Relaxed crystal structures

Cd2ZnSe3 (Imm2), relaxed in HSEsol:
{"group": "Imm2", "cell": {"a": 4.173, "b": 12.557, "c": 5.939}, "sites": [["Cd", "4d", 0, 0.3365, 0], ["Zn", "2a", 0, 0, 0.0009], ["Se", "2b", 0, 0.5, 0.7247], ["Se", "4d", 0, 0.1591, 0.7658]]}

Mg4ZnSe5 (R3m), relaxed in HSEsol:
{"group": "R3m", "cell": {"a": 4.138, "c": 50.851}, "sites": [["Mg", "3a", 0, 0, 0], ["Mg", "3a", 0, 0, 0.1979], ["Mg", "3a", 0, 0, 0.4011], ["Mg", "3a", 0, 0, 0.5989], ["Zn", "3a", 0, 0, 0.7995], ["Se", "3a", 0, 0, 0.1475], ["Se", "3a", 0, 0, 0.3508], ["Se", "3a", 0, 0, 0.5486], ["Se", "3a", 0, 0, 0.7514], ["Se", "3a", 0, 0, 0.9497]]}

Mg4ZnSe5 (Cmc21), relaxed in HSEsol:
{"group": "Cmc2_1", "cell": {"a": 4.148, "b": 36.088, "c": 6.72}, "sites": [["Mg", "4a", 0, 0.0672, -0.0025], ["Mg", "4a", 0, 0.2683, 0.0005], ["Mg", "4a", 0, 0.4649, 0], ["Mg", "4a", 0, 0.6664, -0.0013], ["Zn", "4a", 0, 0.8665, 0.0006], ["Se", "4a", 0, 0.0696, 0.3789], ["Se", "4a", 0, 0.2662, 0.3811], ["Se", "4a", 0, 0.4677, 0.3803], ["Se", "4a", 0, 0.6641, 0.3822], ["Se", "4a", 0, 0.8664, 0.3654]]}

CdZn4Se5 (I-4m2), relaxed in HSEsol:
{"group": "I-4m2", "cell": {"a": 4.034, "c": 28.76}, "sites": [["Cd", "2a", 0, 0, 0], ["Zn", "4e", 0, 0, 0.2017], ["Zn", "4e", 0, 0, 0.3948], ["Se", "2c", 0, 0.5, 0.25], ["Se", "4f", 0, 0.5, 0.0572], ["Se", "4f", 0, 0.5, 0.6535]]}

CdZn4Se5 (I-4), relaxed in HSEsol:
{"group": "I-4", "cell": {"a": 9.03, "c": 5.725}, "sites": [["Cd", "2a", 0, 0, 0], ["Zn", "8g", 0.1963, 0.4009, -0.0005], ["Se", "2c", 0, 0.5, 0.25], ["Se", "8g", 0.2094, 0.8936, 0.2661]]}

Mg2CdSe3 (Cmc21), relaxed in HSEsol:
{"group": "Cmc2_1", "cell": {"a": 12.68, "b": 7.32, "c": 6.86}, "sites": [["Cd", "4a", 0, 0.3303, 0], ["Mg", "8b", 0.3325, 0.3333, 0.0001], ["Se", "4a", 0, 0.3276, 0.384], ["Se", "8b", 0.3299, 0.3375, 0.374]]}
